Relaxed crystal structures

Ni7Ge3 (C2/m), relaxed in r2SCAN:
{"group": "C2/m", "cell": {"a": 12.743, "b": 3.645, "c": 5.02, "beta": 103.56}, "sites": [["Ni", "2a", 0, 0, 0], ["Ni", "4i", 0.2036, 0, 0.6314], ["Ni", "4i", 0.3859, 0, 0.1515], ["Ni", "4i", 0.4113, 0, 0.6679], ["Ge", "2c", 0, 0, 0.5], ["Ge", "4i", 0.191, 0, 0.1514]]}

Ni2GeAs (P-6m2), relaxed in r2SCAN:
{"group": "P-6m2", "cell": {"a": 3.596, "c": 4.952}, "sites": [["Ni", "2g", 0, 0, 0.251], ["Ge", "1c", "1/3", "2/3", 0], ["As", "1f", "2/3", "1/3", 0.5]]}

Ni2GeSi3 (R3m), relaxed in r2SCAN:
{"group": "R3m", "cell": {"a": 3.856, "c": 18.99}, "sites": [["Ni", "3a", 0, 0, 0], ["Ni", "3a", 0, 0, 0.5044], ["Ge", "3a", 0, 0, 0.1267], ["Si", "3a", 0, 0, 0.3749], ["Si", "3a", 0, 0, 0.6266], ["Si", "3a", 0, 0, 0.8788]]}

NiGaGe (R-3m), relaxed in r2SCAN:
{"group": "R-3m", "cell": {"a": 3.986, "c": 19.444}, "sites": [["Ni", "6c", 0, 0, 0.2534], ["Ga", "6c", 0, 0, 0.127], ["Ge", "6c", 0, 0, 0.3783]]}
